Relaxed structures: P63mc ZnO(10-10) on Cmcm KCuO2(110)

2 cells of ZnO(10-10) on 1 of KCuO2(110), with [0001] along [001]; the film is strained by +3.9% and −4.4% in the plane and +0.5% along its normal. The learned potential PET-MAD placed the film on the substrate, for up to three pairs of terminations. DFT then relaxed up to 6 Å on each side of the interface, with the rest of the substrate held and the rest of the film rigid, and the same atoms of each slab alone.

The strained slab of P63mc ZnO(10-10) alone (32 O and 32 Zn atoms), relaxed in r2SCAN+rVV10:
64
Lattice="5.4063 0 0 0 6.1815 0 0 0 34.56" pbc="T T F"
O 2.407 1.789 6.964
O 2.407 4.88 6.964
Zn 4.196 1.793 7.319
Zn 4.197 4.884 7.319
Zn 1.693 0.244 7.816
Zn 1.693 3.335 7.816
O 5.133 0.247 7.953
O 5.133 3.338 7.953
O 2.433 0.241 9.739
O 2.433 3.332 9.738
Zn 4.392 0.243 9.831
Zn 4.391 3.334 9.831
Zn 1.727 1.786 10.714
Zn 1.727 4.877 10.714
O 5.152 1.788 10.753
O 5.151 4.879 10.753
O 2.432 1.787 12.563
Zn 4.413 1.784 12.572
O 2.432 4.878 12.563
Zn 4.413 4.874 12.572
Zn 1.711 0.24 13.546
Zn 1.711 3.33 13.546
O 5.135 0.241 13.556
O 5.135 3.332 13.556
O 2.432 0.242 15.377
Zn 4.413 0.238 15.386
O 2.432 3.333 15.377
Zn 4.413 3.329 15.386
Zn 1.711 1.785 16.361
O 5.135 1.786 16.37
Zn 1.711 4.876 16.361
O 5.135 4.877 16.37
O 2.432 1.787 18.192
Zn 4.413 1.784 18.201
O 2.432 4.878 18.192
Zn 4.413 4.874 18.201
Zn 1.711 0.24 19.175
O 5.135 0.241 19.184
Zn 1.711 3.33 19.175
O 5.135 3.332 19.184
O 2.432 0.242 21.006
Zn 4.413 0.238 21.015
O 2.432 3.333 21.006
Zn 4.413 3.329 21.015
Zn 1.711 1.785 21.99
O 5.135 1.786 21.999
Zn 1.711 4.876 21.99
O 5.135 4.877 21.999
O 2.45 1.789 23.809
Zn 4.431 1.786 23.848
O 2.45 4.88 23.809
Zn 4.431 4.877 23.848
Zn 1.69 0.244 24.731
Zn 1.69 3.334 24.731
O 5.138 0.242 24.822
O 5.138 3.332 24.822
O 2.431 0.248 26.61
O 2.431 3.339 26.61
Zn 4.396 0.244 26.744
Zn 4.396 3.334 26.744
Zn 1.492 1.793 27.243
Zn 1.492 4.884 27.243
O 5.109 1.789 27.596
O 5.109 4.88 27.596
